Relaxed structures: amorphous C61H24B15 at 2.814 g/cm³

A learned potential made each cell by melting and quenching, and DFT then relaxed it at 0 K.

A cell of the glass, at a fixed density (B18C72H28), relaxed in r2SCAN+rVV10:
118
Lattice="8.6258 0 0 0 8.6258 0 0 0 8.6258" pbc="T T T"
C 1.888 7.931 0.012
H 8.465 8.528 0.033
B 3.419 3.087 0.074
H 8.24 6.257 0.05
C 1.879 3.014 0.253
B 3.349 7.53 0.447
H 5.424 4.555 0.577
C 1.36 1.691 0.686
C 1.611 5.32 0.84
C 5.8 2.227 0.912
B 6.281 3.693 0.86
C 8.549 1.948 0.968
B 5.647 7.211 1.145
C 1.316 3.971 1.243
B 4.471 2.839 1.301
H 4.6 5.337 1.283
C 1.193 7.69 1.342
B 8.494 3.401 1.38
C 7.139 6.916 1.403
B 8.274 7.946 1.359
H 2.993 1.547 1.652
C 1.763 6.372 1.808
H 4.321 0.79 1.89
C 7.925 0.876 1.863
B 6.407 1.24 1.903
C 4.627 6.217 1.902
C 3.31 6.878 1.871
C 1.975 1.392 1.957
C 7.29 4.183 1.954
H 3.297 4.879 2.026
C 7.214 5.721 2.27
B 6.705 8.203 2.266
C 1.782 8.624 2.358
B 3.251 8.154 2.616
C 1.764 3.751 2.666
H 8.4 1.024 2.814
C 4.168 3.161 2.796
H 6.757 3.655 2.76
C 3.169 4.232 2.847
H 6.308 5.765 2.837
H 4.843 5.846 2.897
C 4.141 0.662 2.971
H 6.245 1.82 3.035
C 1.671 2.336 3.019
C 1.176 6.015 3.087
H 5.086 3.547 3.227
B 8.045 5.021 3.296
C 0.984 4.668 3.513
H 5.308 7.495 3.471
B 3.642 1.933 3.621
C 1.198 8.306 3.593
B 5.522 0.896 3.657
C 6.181 8.089 3.717
H 3.254 4.823 3.751
C 0.811 7.051 3.899
H 7.7 0.416 4.1
H 7.813 2.345 4.075
C 1.274 1.987 4.24
H 3.349 8.379 4.51
H 2.782 6.382 4.587
C 1.023 0.596 4.677
C 7.3 5.069 4.796
C 5.249 1.877 5.029
C 1.067 4.427 4.977
C 6.536 7.489 5.042
C 8.187 0.394 5.051
C 7.907 2.666 5.129
C 5.593 3.331 5.109
C 6.901 3.722 5.11
C 6.236 6.06 5.077
C 3.717 1.697 5.171
C 0.805 2.941 5.253
C 0.381 6.789 5.254
C 4.635 4.329 5.445
C 3.289 0.305 5.524
C 8.606 5.375 5.49
C 5.02 5.684 5.489
C 7.889 7.686 5.626
C 2.663 6.283 5.67
C 1.818 0.098 5.884
C 7.571 1.417 5.897
C 2.196 4.862 5.917
C 4.305 8.025 5.914
C 3.38 3.996 5.991
C 5.675 8.364 5.991
C 6.058 1.189 6.105
C 3.108 2.562 6.22
C 4.045 6.62 6.152
C 1.596 7.219 6.15
C 1.587 2.432 6.509
C 1.236 1.039 6.94
C 8.588 5.211 6.933
H 5.825 7.96 6.969
C 7.65 7.457 7.112
C 8.336 1.218 7.182
H 7.843 4.511 7.242
C 1.325 4.659 7.206
B 5.495 2.04 7.322
H 6.717 6.921 7.253
C 4.019 2.419 7.436
B 4.252 4.022 7.469
C 1.102 3.264 7.64
H 6.41 5.331 7.695
C 8.555 6.489 7.68
B 4.265 6.787 7.729
C 1.367 6.931 7.655
C 7.713 0.076 7.885
B 5.812 4.356 7.944
B 8.165 2.498 8.099
H 5.004 0.249 8.24
H 2.917 1.024 8.153
C 6.57 2.866 8.158
C 1.767 5.598 8.182
C 1.867 0.744 8.261
H 6.79 0.361 8.359
H 3.474 4.419 8.395
H 3.452 6.137 8.368
C 4.814 7.877 8.605

A cell of the glass, at a fixed density (B18C75H30), relaxed in r2SCAN+rVV10:
123
Lattice="8.7252 0 0 0 8.7252 0 0 0 8.7252" pbc="T T T"
C 0.152 7.531 0.021
C 7.079 0.394 0.132
C 8.394 2.554 0.222
C 8.179 5.058 0.165
C 5.622 6.093 0.189
C 3.73 5.241 0.445
C 4.265 6.691 0.387
H 2.679 8.435 0.541
C 0.658 0.065 0.722
C 5.116 4.708 0.707
C 8.021 6.463 0.731
C 4.301 0.977 0.798
C 8.227 1.146 0.845
H 1.733 6.493 0.766
C 2.294 2.439 0.933
C 8.202 3.775 1.136
C 6.613 6.78 1.067
H 1.368 1.97 1.192
C 6.45 8.275 1.225
C 2.72 4.948 1.379
C 2.091 3.731 1.622
C 3.337 1.646 1.69
C 5.053 8.662 1.699
H 6.216 3.141 1.775
B 0.686 4.256 1.829
H 5.305 4.656 1.751
C 1.995 6.122 1.759
C 4.214 7.378 1.809
C 1.388 8.61 2.034
C 7.108 3.556 2.235
B 8.426 6.591 2.172
C 8.005 1.199 2.34
H 4.41 3.352 2.343
B 2.664 0.535 2.473
C 0.781 5.623 2.477
B 2.711 7.301 2.467
C 7.081 0.01 2.566
H 0.866 7.869 2.603
B 6.57 6.268 2.7
C 4.002 2.431 2.755
H 4.418 5.443 2.822
C 4.83 6.442 2.797
B 0.695 0.972 3.016
H 1.169 2.159 2.972
C 7.605 2.428 3.039
C 5.662 0.379 3.092
C 6.903 4.773 3.145
C 7.784 7.542 3.139
B 1.721 3.311 3.248
H 3.223 0.425 3.504
H 7.907 4.849 3.538
B 5.02 1.699 3.672
C 3.046 2.825 3.812
H 5.676 2.771 3.88
C 0.955 5.446 3.882
C 5.468 6.809 3.98
C 2.554 7.065 4.048
C 1.066 4.194 4.33
H 3.183 6.232 4.313
C 0.006 7.736 4.34
C 5.505 8.214 4.303
C 7.75 2.498 4.381
C 0.576 0.497 4.463
C 6.209 4.618 4.505
H 3.541 4.819 4.483
C 1.17 6.722 4.495
B 2.993 8.319 4.747
C 3.678 3.794 4.797
H 6.44 8.424 4.782
B 5.196 3.34 4.936
C 8.213 1.301 5.04
C 5.739 5.832 5.025
C 2.877 1.903 5.07
C 1.935 0.673 5.221
C 4.39 1.382 5.179
B 7.149 3.619 5.232
C 4.426 8.588 5.297
H 7.574 6.378 5.383
C 8.223 7.21 5.647
C 1.397 3.827 5.722
C 2.74 3.21 5.881
C 7.458 0.818 6.026
H 8.1 5.121 5.977
H 3.505 5.329 6.011
C 0.861 6.69 6.043
C 5.248 2.256 6.093
B 1.488 5.327 6.348
C 5.433 6.269 6.372
C 7.865 4.177 6.459
H 6.438 7.892 6.504
C 7.491 8.15 6.481
B 4.578 7.598 6.556
C 1.687 0.336 6.688
C 6.491 1.653 6.721
C 0.436 3.574 6.711
C 1.782 7.634 6.689
C 2.861 5.651 6.827
H 0.664 0.59 6.923
H 3.5 1.217 6.946
H 7.047 2.528 6.972
C 2.895 7.039 7.124
H 0.346 1.838 7.192
B 4.549 2.765 7.42
C 3.082 3.258 7.357
H 5.156 3.869 7.476
C 6.033 5.785 7.511
C 2.681 0.991 7.6
H 5.453 0.202 7.705
B 7.172 4.766 7.696
C 0.711 2.669 7.828
B 3.217 4.656 7.843
B 7.82 8.173 7.932
C 6.06 1.045 8.008
C 3.921 7.647 7.977
C 2.196 2.356 8.135
H 6.676 3.672 8.275
H 0.949 7.006 8.255
H 7.496 2.545 8.386
H 0.468 5.042 8.449
C 3.382 0.147 8.6
H 1.302 0.476 8.716
C 5.132 1.959 8.698
B 5.538 3.454 8.677

A cell of the glass, at a fixed density (B18C72H28), relaxed in r2SCAN+rVV10:
118
Lattice="8.6258 0 0 0 8.6258 0 0 0 8.6258" pbc="T T T"
C 3.297 1.763 0.044
C 0.085 1.98 0.005
C 3.325 0.273 0.12
B 6.245 7.607 0.135
C 3.459 5.713 0.157
C 7.217 6.056 0.196
B 1.2 2.948 0.256
H 0.286 0.997 0.39
C 6.791 3.463 0.444
H 7.51 4.267 0.415
H 0.559 8.232 0.532
H 4.662 3.466 0.644
H 3.152 3.831 0.623
B 4.935 5.556 0.735
B 4.774 1.984 0.767
C 2.257 2.102 0.938
C 1.283 6.252 0.944
C 5.523 4.028 1.084
B 7.855 2.549 1.151
C 1.246 7.749 1.209
C 2.679 8.392 1.32
H 7.026 0.791 1.412
C 2.661 5.973 1.384
H 0.237 4.547 1.456
C 7.618 6.226 1.497
C 5.799 7.695 1.638
H 5.419 0.051 1.844
C 0.247 5.584 1.813
C 2.41 1.121 2.04
H 2.747 5.088 2.016
C 4.757 6.692 1.978
C 3.334 7.159 2.019
H 1.187 3.477 2.239
H 7.337 4.333 2.329
C 4.882 2.057 2.354
C 6.99 7.171 2.44
C 7.214 0.936 2.482
C 5.498 3.494 2.547
C 7.927 2.263 2.649
B 0.757 8.088 2.695
C 3.471 1.886 2.852
C 1.365 0.853 3.039
C 7.015 3.545 2.997
C 7.879 8.291 2.966
H 3.044 7.311 3.062
B 5.881 1.195 3.199
B 5.215 5.841 3.2
C 2.791 3.074 3.333
C 1.346 3.242 3.296
B 0.669 5.622 3.267
C 4.733 4.416 3.404
H 5.041 8.321 3.447
C 0.558 2.014 3.536
H 3.56 1.231 3.745
C 6.534 6.433 3.696
H 1.987 0.563 3.921
C 3.484 4.1 3.865
C 1.224 6.898 3.906
H 6.244 2.148 3.992
H 7.294 5.723 4.035
C 0.693 4.34 4.089
B 7.763 3.938 4.249
C 5.397 8.606 4.45
H 4.44 6.59 4.462
C 7.827 8.194 4.493
B 2.561 6.387 4.583
C 6.501 7.497 4.769
B 6.254 1.329 4.885
C 2.851 4.879 4.941
C 0.408 7.403 4.921
C 0.29 1.76 5.082
H 3.041 2.171 5.149
H 4.657 2.671 5.131
B 2.789 0.845 5.199
C 7.721 0.865 5.249
C 3.761 7.045 5.237
C 4.087 8.496 5.288
C 1.456 4.53 5.377
C 7.5 3.758 5.695
C 5.419 2.242 5.776
H 1.02 5.428 5.822
C 1.44 1.023 5.863
H 7.724 4.786 5.963
C 3.854 4.804 6.055
C 8.615 2.861 6.178
C 6.618 6.946 6.164
B 2.305 2.253 6.327
B 5.382 4.622 6.298
C 0.726 7.377 6.317
C 6.231 3.373 6.363
C 1.319 3.517 6.486
C 4.105 6.238 6.484
C 4.437 0.165 6.687
B 7.993 6.635 6.651
C 0.7 0.168 6.811
C 7.881 0.663 6.759
C 5.616 6.066 6.827
H 5.472 8.329 6.836
C 4.75 1.581 6.931
B 1.754 6.595 7.2
C 7.97 2.063 7.345
C 3.519 2.345 7.283
C 3.82 3.855 7.289
B 6.942 8.179 7.282
H 7.896 4.664 7.509
C 3.268 6.725 7.621
C 6.648 2.769 7.725
H 4.823 3.989 7.722
C 3.666 8.145 7.721
H 1.146 0.208 7.786
C 8.191 5.648 7.81
C 1.533 4.186 7.981
C 5.639 1.738 8.131
C 0.998 5.626 8.153
H 6.162 0.804 8.341
C 2.989 4.398 8.338
C 5.874 6.19 8.29
H 7.463 8.027 8.5

A cell of the glass, at a fixed density (B18C72H28), relaxed in r2SCAN+rVV10:
118
Lattice="8.6258 0 0 0 8.6258 0 0 0 8.6258" pbc="T T T"
B 5.65 1.301 0.071
C 0.268 5.052 0.084
C 7.358 3.269 0.253
B 7.226 1.762 0.41
C 8.24 0.595 0.48
H 1.194 2.511 0.544
C 4.922 4.04 0.644
B 3.777 1.985 0.802
C 6.345 4.193 0.795
C 6.112 5.647 0.757
B 4.406 5.531 0.942
C 1.921 0.13 1.034
H 1.771 3.852 1.149
B 1.733 7.185 1.194
H 3.772 7.356 1.224
C 4.401 8.208 1.236
C 0.114 7.035 1.342
C 3.262 0.694 1.507
C 4.193 3.185 1.588
C 6.354 1.421 1.701
B 8.596 4.599 1.711
C 8.066 8.344 1.665
H 1.33 0.572 1.821
C 7.318 3.686 1.761
H 0.593 2.631 1.865
C 1.127 3.559 1.982
B 6.067 6.266 2.212
C 5.503 7.834 2.183
C 6.68 0.085 2.25
B 5.212 2.306 2.374
C 3.64 5.403 2.359
C 2.459 6.362 2.44
H 0.065 0.075 2.477
C 6.781 2.581 2.623
C 3.459 3.921 2.616
C 0.031 6.09 2.564
H 0.28 1.668 2.909
H 2.953 7.212 2.923
C 2.156 3.387 2.988
C 3.144 1.009 3.064
C 7.356 5.854 3.062
H 6.878 0.228 3.293
C 4.769 5.798 3.299
C 4.494 1.507 3.402
H 5.615 3.981 3.438
C 1.366 5.928 3.367
C 5.178 7.145 3.403
H 4.019 3.698 3.494
B 1.145 4.403 3.585
C 2.177 2.08 3.684
C 0.731 1.601 3.901
H 7.549 7.43 3.97
C 2.977 8.454 3.987
C 7.072 2.319 4.106
C 5.516 4.816 4.189
H 5.908 7.283 4.184
B 0.522 0.115 4.294
C 6.935 5.228 4.268
C 5.049 0.873 4.427
H 3.17 4.814 4.412
C 1.772 7.992 4.38
H 6.612 3.178 4.556
C 8.436 2.49 4.713
C 0.287 3.925 4.746
C 1.631 6.602 4.727
C 6.354 1.21 4.93
C 8.01 7.843 4.858
B 4.207 8.346 4.852
B 2.894 2.632 4.986
H 5.118 3.045 5.21
C 3.361 4.12 5.206
C 4.876 4.085 5.394
C 7.813 5.001 5.406
C 7.041 0.024 5.661
H 6.169 1.799 5.828
B 8.479 6.538 5.753
C 2.107 6.117 5.913
B 1.121 3.924 6.05
H 2.199 0.978 6.106
H 6.352 6.714 6.097
H 4.809 1.536 6.16
C 2.408 4.724 6.242
C 4.54 7.734 6.191
C 2.763 1.865 6.293
B 8.23 2.131 6.259
H 4.16 6.725 6.267
H 1.29 8.567 6.324
H 7.101 2.886 6.419
C 6.045 7.71 6.407
C 7.897 0.676 6.74
B 7.115 4.189 6.669
C 5.441 4.363 6.77
C 4.074 1.431 6.912
H 5.292 5.428 6.887
C 0.562 8.518 7.139
C 0.521 2.976 7.189
C 4.03 0.004 7.327
B 1.675 6.7 7.266
C 0.226 7.04 7.284
C 2.174 2.66 7.384
H 3.884 5.56 7.542
H 6.774 5.857 7.498
H 3.013 8.383 7.619
B 2.813 4.05 7.691
C 4.511 3.714 7.857
C 8.213 3.969 7.911
C 6.275 7.843 7.939
C 7.205 0.435 8.038
C 4.53 2.219 8.068
H 4.274 7.045 8.084
C 1.297 2.024 8.242
C 0.98 0.609 8.449
C 3.768 6.196 8.395
C 6.786 6.465 8.386
C 1.758 5.068 8.469
C 5.013 8.506 8.523
C 2.344 6.349 8.583
C 8.3 6.45 8.614

A cell of the glass, at a fixed density (B18C75H30), relaxed in r2SCAN+rVV10:
123
Lattice="8.7252 0 0 0 8.7252 0 0 0 8.7252" pbc="T T T"
C 8.51 8.396 0.048
C 5.526 0.618 0.075
B 5.849 5.444 0.127
B 7.417 7.349 0.234
H 1.418 5.562 0.401
B 3.99 1.345 0.463
H 0.287 4.46 0.495
H 0.744 8.073 0.464
C 3.852 3.034 0.743
C 6.939 4.417 0.759
H 2.438 7.464 0.815
H 7.446 2.509 0.901
C 2.371 3.143 0.932
B 6.048 3.181 0.861
H 2.135 4.194 0.915
H 4.953 6.003 0.867
C 8.408 2.022 0.961
C 8.071 0.618 1.168
H 1.001 6.505 1.189
B 6.583 0.118 1.347
H 3.119 5.548 1.335
B 2.011 0.894 1.415
B 4.717 0.151 1.539
C 6.841 7.252 1.633
C 4.916 3.159 1.852
B 5.543 6.458 1.89
H 3.295 7.317 1.919
B 8.12 6.31 2.013
H 8.515 0.252 2.117
C 1.838 2.403 2.102
C 0.333 2.614 2.181
C 7.454 4.893 2.151
C 0.802 6.885 2.196
B 4.498 1.693 2.306
C 4.306 7.503 2.309
B 1.381 8.375 2.327
H 1.494 4.423 2.379
B 3.236 5.927 2.446
C 5.787 0.57 2.624
H 7.286 7.582 2.597
H 6.19 1.548 2.709
C 6.126 5.3 2.79
H 0.159 1.841 2.917
C 8.178 3.767 2.914
C 5.152 4.153 2.936
H 7.346 1.863 3.081
C 1.81 6.214 3.144
C 1.581 4.767 3.393
C 3.991 4.927 3.385
C 2.481 2.613 3.513
C 3.675 1.699 3.605
C 7.195 2.804 3.562
C 4.232 7.972 3.778
C 1.801 8.552 3.831
C 2.82 4.088 3.905
C 5.615 8.559 3.944
C 5.801 3.275 3.964
C 3.24 0.322 4.123
C 0.329 4.306 4.052
C 6.157 5.935 4.19
C 0.825 0.82 4.317
C 6.54 7.389 4.255
C 1.553 7.145 4.354
C 4.851 2.202 4.5
C 4.676 5.673 4.547
C 7.837 7.728 4.545
C 1.445 2.109 4.614
C 0.151 6.813 4.6
B 8.217 0.424 4.742
C 4.042 6.958 4.849
C 8.545 5.424 4.931
C 5.63 0.982 4.963
C 7.616 2.692 5.011
C 0.388 3.14 5.11
C 6.523 3.779 5.241
C 7.055 5.203 5.184
C 3.055 4.25 5.392
C 7.068 1.318 5.468
C 3.237 0.564 5.634
B 2.625 6.846 5.554
H 4.645 7.383 5.617
C 4.456 4.798 5.728
C 2.294 1.758 5.793
C 4.503 2.505 6.039
C 2.264 5.37 6.044
H 6.144 7.153 6.067
C 4.71 0.931 6.195
C 3.027 2.977 6.206
C 5.407 3.711 6.224
C 0.743 5.264 6.165
H 6.86 5.606 6.172
C 2.711 8.18 6.412
C 0.666 3.759 6.533
H 0.396 0.203 6.56
H 1.6 1.505 6.568
H 4.401 5.472 6.562
C 7.115 0.836 6.816
C 5.837 7.344 7.087
H 7.443 3.068 7.158
H 5.706 3.969 7.227
H 4.815 6.988 7.205
B 5.705 0.178 7.275
C 2.082 3.473 7.287
C 0.572 6.397 7.298
B 0.767 8.013 7.388
C 2.503 4.94 7.488
B 8.482 0.777 7.581
H 5.622 2.286 7.601
C 8.391 3.354 7.592
H 3.52 4.988 7.825
B 7.997 5.822 7.818
C 2.346 8.431 7.758
C 6.64 6.469 7.988
C 1.758 5.994 8.202
C 0.29 2.177 8.303
H 4.931 4.968 8.293
C 1.811 2.448 8.396
H 3.707 6.928 8.487
C 2.652 7.175 8.535
C 2.537 1.012 8.61
C 5.692 2.042 8.634
H 4.065 3.58 8.565
C 8.137 4.477 8.569

A cell of the glass, at a fixed density (B18C72H28), relaxed in r2SCAN+rVV10:
118
Lattice="8.6258 0 0 0 8.6258 0 0 0 8.6258" pbc="T T T"
B 4.208 5.525 0.081
C 6.798 2.302 0.191
C 7.408 4.847 0.196
H 4.497 4.356 0.392
C 7.314 8.43 0.403
C 4.325 1.903 0.831
C 7.337 3.518 0.793
C 8.565 5.577 0.804
B 1.561 8.49 0.774
H 0.777 4.916 0.87
H 2.566 6.621 0.94
C 0.114 8.056 0.931
C 5.202 6.417 0.979
C 4.898 7.93 0.964
H 0.55 1.72 1.105
C 5.753 1.629 1.196
C 6.13 0.098 1.347
H 2.06 5.163 1.318
C 2.253 3.014 1.413
C 2.448 7.518 1.545
C 0.927 2.457 1.827
H 7.02 6.427 1.835
C 3.427 2.193 1.941
H 5.434 4.076 1.947
B 8.253 3.3 1.968
C 2.459 4.421 1.958
H 3.513 4.638 1.951
C 3.753 8.042 2.009
C 8.029 6.19 2.082
C 0.112 7.462 2.281
C 5.13 6.09 2.423
C 3.395 0.794 2.637
B 1.543 7.141 2.725
B 5.891 1.505 2.759
C 5.384 4.703 2.842
B 6.556 8.213 2.838
C 4.221 7.067 3.05
C 1.028 1.727 3.114
C 8.04 8.339 3.227
C 2.078 0.751 3.333
B 3.944 2.653 3.353
C 7.637 3.395 3.378
C 1.982 4.621 3.353
C 8.018 5.58 3.427
C 5.656 7.16 3.367
C 8.39 1.09 3.496
B 0.424 4.49 3.496
C 4.519 1.177 3.586
C 7.193 1.994 3.623
B 6.781 4.668 3.643
C 2.039 6.107 3.797
C 4.482 4.06 3.882
C 2.902 3.758 4.149
H 8.14 6.401 4.127
H 8.541 3.399 4.195
C 3.36 6.702 4.182
B 2.039 2.243 4.336
H 5.879 6.753 4.333
H 6.355 0.052 4.447
C 1.728 8.493 4.365
H 1.418 6.17 4.683
B 0.143 8.472 4.654
H 3.912 6.006 4.78
C 4.132 0.488 4.889
H 5.57 2.349 4.905
C 3.058 8.02 4.893
C 6.578 2.008 5.024
C 5.061 4.196 5.149
H 0.093 1.798 5.223
C 6.375 4.871 5.216
H 3.52 1.267 5.263
C 6.492 0.553 5.39
B 2.767 3.654 5.729
C 2.134 2.194 5.91
C 7.489 4.249 5.851
B 6.273 6.284 5.887
H 2.924 7.896 5.937
C 7.732 8.495 5.934
C 5.14 0.451 5.996
C 7.251 2.829 6.125
H 2.417 6.057 6.136
C 8.493 2.084 6.239
C 4.236 3.837 6.216
C 0.104 4.975 6.159
H 4.111 6.435 6.181
H 2.629 1.388 6.414
C 0.05 6.336 6.427
H 4.986 1.374 6.499
C 7.445 7.096 6.509
C 1.312 4.218 6.566
C 5.041 6.747 6.557
C 1.014 2.768 6.692
C 8.411 0.795 6.97
C 2.37 6.521 7.121
H 3.003 7.356 7.115
C 5.12 8.106 7.083
C 4.841 2.943 7.236
C 1.002 7.032 7.291
B 1.09 0.024 7.358
B 6.278 2.76 7.396
H 6.104 8.275 7.453
B 4.92 4.419 7.56
C 5.442 5.749 7.557
H 0.993 2.62 7.772
C 2.109 4.424 7.785
H 7.609 4.627 7.774
C 2.807 5.534 8.062
C 7.339 7.142 8.149
C 3.875 2.416 8.153
B 7.625 1.061 8.264
H 3.496 7.659 8.312
C 4.302 8.348 8.28
C 2.122 0.736 8.354
C 3.591 0.991 8.403
H 1.599 1.658 8.425
B 2.59 3.211 8.53
C 6.383 6.063 8.623
C 0.147 6.831 8.583
